Relaxed structures: Fm-3m HfO2(111) on P63/mmc MoTe2(0001)

1 cell of HfO2(111) on 1 of MoTe2(0001), with [1-10] along [11-20]; the film is strained by −0.5% and −0.5% in the plane and +0.7% along its normal. The learned potential PET-MAD placed the film on the substrate, for up to three pairs of terminations. DFT then relaxed up to 6 Å on each side of the interface, with the rest of the substrate held and the rest of the film rigid, and the same atoms of each slab alone.

The interface (7 Hf, 4 Mo, 14 O and 8 Te atoms), relaxed in r2SCAN+rVV10:
33
Lattice="3.5458 0 0 -1.7729 3.0708 0 0 0 60.48" pbc="T T F"
Te 1.768 1.024 6.906
Mo -0.007 2.048 8.695
Te 1.767 1.024 10.489
Te 0 2.047 13.967
Mo 1.773 1.024 15.762
Te 0 2.047 17.557
Te 1.773 1.024 21.086
Mo 0 2.047 22.882
Te 1.773 1.024 24.677
Te 0.01 2.05 28.156
Mo 1.783 1.027 29.951
Te 0.01 2.05 31.731
O 0.015 0.002 34.48
Hf 0.015 2.051 35.262
O 1.788 1.026 36.002
O 0.015 2.05 37.408
Hf 1.787 1.027 38.154
O 0.016 0.003 38.893
O 1.789 1.027 40.36
Hf 0.016 0.003 41.097
O 0.016 2.051 41.834
O 0.016 0.003 43.289
Hf 0.016 2.051 44.027
O 1.789 1.027 44.764
O 0.016 2.051 46.219
Hf 1.789 1.027 46.956
O 0.016 0.003 47.693
O 1.788 1.026 49.159
Hf 0.01 0.001 49.896
O 0.016 2.049 50.645
O 0.017 0.002 52.047
Hf 0.013 2.045 52.787
O 1.79 1.026 53.594

The strained slab of Fm-3m HfO2(111) alone (7 Hf and 14 O atoms), relaxed in r2SCAN+rVV10:
21
Lattice="3.5458 0 0 -1.7729 3.0708 0 0 0 33.6" pbc="T T F"
O 0.019 0.003 7.235
Hf 0.018 2.05 8.034
O 1.792 1.027 8.775
O 0.018 2.051 10.178
Hf 1.791 1.027 10.925
O 0.018 0.004 11.664
O 1.791 1.028 13.133
Hf 0.018 0.005 13.87
O 0.018 2.052 14.607
O 0.018 0.005 16.062
Hf 0.018 2.052 16.799
O 1.791 1.028 17.536
O 0.018 2.052 18.992
Hf 1.791 1.028 19.729
O 0.018 0.005 20.466
O 1.79 1.027 21.932
Hf 0.012 0.003 22.668
O 0.018 2.05 23.418
O 0.019 0.003 24.82
Hf 0.015 2.046 25.56
O 1.792 1.028 26.367
